Relaxed structures: Bi2Sb2S3

In Bi2Sb2S3, every S atom was replaced by O or Se. Each began in the structure of Bi2Sb2S3, and the atoms and the lattice relaxed within its symmetry.

Bi2Sb2S3 (R-3m), relaxed in vdW-DF3-opt2 (Quantum ESPRESSO):
{"group": "R-3m", "cell": {"a": 4.138, "c": 38.604}, "sites": [["Bi", "6c", 0, 0, 0.287], ["S", "3a", 0, 0, 0], ["S", "6c", 0, 0, 0.4162], ["Sb", "6c", 0, 0, 0.1459]]}

Bi2Sb2S3 (R-3m), relaxed in vdW-DF-C09 (SIESTA):
{"group": "R-3m", "cell": {"a": 4.158, "c": 37.873}, "sites": [["Bi", "6c", 0, 0, 0.2866], ["S", "3a", 0, 0, 0], ["S", "6c", 0, 0, 0.4179], ["Sb", "6c", 0, 0, 0.1453]]}

Bi2Sb2O3 (R-3m), unstable to distortion according to a learned potential, relaxed in vdW-DF3-opt2 (Quantum ESPRESSO):
{"group": "R-3m", "cell": {"a": 3.754, "c": 35.399}, "sites": [["Bi", "6c", 0, 0, 0.2908], ["O", "3a", 0, 0, 0], ["O", "6c", 0, 0, 0.4006], ["Sb", "6c", 0, 0, 0.1409]]}

Bi2Sb2O3 (R-3m), unstable to distortion according to a learned potential, relaxed in r2SCAN+D3(BJ) (VASP):
{"group": "R-3m", "cell": {"a": 3.742, "c": 35.903}, "sites": [["Bi", "6c", 0, 0, 0.2915], ["O", "3a", 0, 0, 0], ["O", "6c", 0, 0, 0.3985], ["Sb", "6c", 0, 0, 0.1416]]}

Bi2Sb2Se3 (R-3m), relaxed in vdW-DF3-opt2 (Quantum ESPRESSO):
{"group": "R-3m", "cell": {"a": 4.23, "c": 39.942}, "sites": [["Bi", "6c", 0, 0, 0.2861], ["Sb", "6c", 0, 0, 0.1469], ["Se", "3a", 0, 0, 0], ["Se", "6c", 0, 0, 0.4193]]}

Bi2Sb2Se3 (R-3m), relaxed in r2SCAN+D3(BJ) (VASP):
{"group": "R-3m", "cell": {"a": 4.196, "c": 40.879}, "sites": [["Bi", "6c", 0, 0, 0.287], ["Sb", "6c", 0, 0, 0.1475], ["Se", "3a", 0, 0, 0], ["Se", "6c", 0, 0, 0.4171]]}

Bi2Sb2Se3 (R-3m), relaxed in vdW-DF-C09 (SIESTA):
{"group": "R-3m", "cell": {"a": 4.242, "c": 39.679}, "sites": [["Bi", "6c", 0, 0, 0.2859], ["Sb", "6c", 0, 0, 0.1467], ["Se", "3a", 0, 0, 0], ["Se", "6c", 0, 0, 0.42]]}

Bi2Sb2Se3 (R-3m), held on the lattice of Bi2Sb2S3, relaxed in rev-vdW-DF2 (VASP) (doubtful):
{"group": "R-3m", "cell": {"a": 4.143, "c": 38.669}, "sites": [["Bi", "6c", 0, 0, 0.2851], ["Sb", "6c", 0, 0, 0.146], ["Se", "3a", 0, 0, 0], ["Se", "6c", 0, 0, 0.4222]]}

Bi2Sb2Se3 (R-3m), held on the lattice of Bi2Sb2S3, relaxed in vdW-DF3-opt2 (Quantum ESPRESSO):
{"group": "R-3m", "cell": {"a": 4.138, "c": 38.604}, "sites": [["Bi", "6c", 0, 0, 0.2851], ["Sb", "6c", 0, 0, 0.1461], ["Se", "3a", 0, 0, 0], ["Se", "6c", 0, 0, 0.4221]]}

Bi2Sb2Se3 (R-3m), held on the lattice of Bi2Sb2S3, relaxed in r2SCAN+D3(BJ) (VASP):
{"group": "R-3m", "cell": {"a": 4.102, "c": 39.799}, "sites": [["Bi", "6c", 0, 0, 0.2859], ["Sb", "6c", 0, 0, 0.1467], ["Se", "3a", 0, 0, 0], ["Se", "6c", 0, 0, 0.4201]]}
